Relaxed crystal structures

LiDyS2 (R-3m), relaxed in r2SCAN+rVV10:
{"group": "R-3m", "cell": {"a": 3.888, "c": 18.385}, "sites": [["Li", "3a", 0, 0, 0], ["Dy", "3b", 0, 0, 0.5], ["S", "6c", 0, 0, 0.2505]]}

Dy2S3 (R-3c), relaxed in r2SCAN+rVV10:
{"group": "R-3c", "cell": {"a": 6.863, "c": 18.374}, "sites": [["Dy", "12c", 0, 0, 0.351], ["S", "18e", 0.3013, 0, 0.25]]}

DySiS3 (R-3), relaxed in r2SCAN+rVV10:
{"group": "R-3", "cell": {"a": 6.489, "c": 19.308}, "sites": [["Dy", "6c", 0, 0, 0.3342], ["Si", "6c", 0, 0, 0.0581], ["S", "18f", 0.3207, 0.0014, 0.086]]}

DyLuS3 (R32), relaxed in r2SCAN+rVV10:
{"group": "R32", "cell": {"a": 6.787, "c": 18.275}, "sites": [["Dy", "6c", 0, 0, 0.1003], ["Lu", "6c", 0, 0, 0.4004], ["S", "9d", 0.3079, 0, 0], ["S", "9e", 0.7018, 0, 0.5]]}

DyScS3 (R32), relaxed in r2SCAN+rVV10:
{"group": "R32", "cell": {"a": 6.659, "c": 17.966}, "sites": [["Dy", "6c", 0, 0, 0.0997], ["Sc", "6c", 0, 0, 0.4018], ["S", "9d", 0.3191, 0, 0], ["S", "9e", 0.7088, 0, 0.5]]}

DyBS3 (R-3), relaxed in r2SCAN+rVV10:
{"group": "R-3", "cell": {"a": 6.218, "c": 19.111}, "sites": [["Dy", "6c", 0, 0, 0.3131], ["B", "6c", 0, 0, 0.0767], ["S", "18f", 0.2674, -0.0471, 0.0825]]}

DyInS3 (R32), relaxed in r2SCAN+rVV10:
{"group": "R32", "cell": {"a": 6.716, "c": 18.129}, "sites": [["Dy", "6c", 0, 0, 0.1024], ["In", "6c", 0, 0, 0.398], ["S", "9d", 0.3116, 0, 0], ["S", "9e", 0.7076, 0, 0.5]]}

DyS (Fm-3m), relaxed in r2SCAN+rVV10:
{"group": "Fm-3m", "cell": {"a": 5.488}, "sites": [["Dy", "4a", 0, 0, 0], ["S", "4b", 0.5, 0.5, 0.5]]}
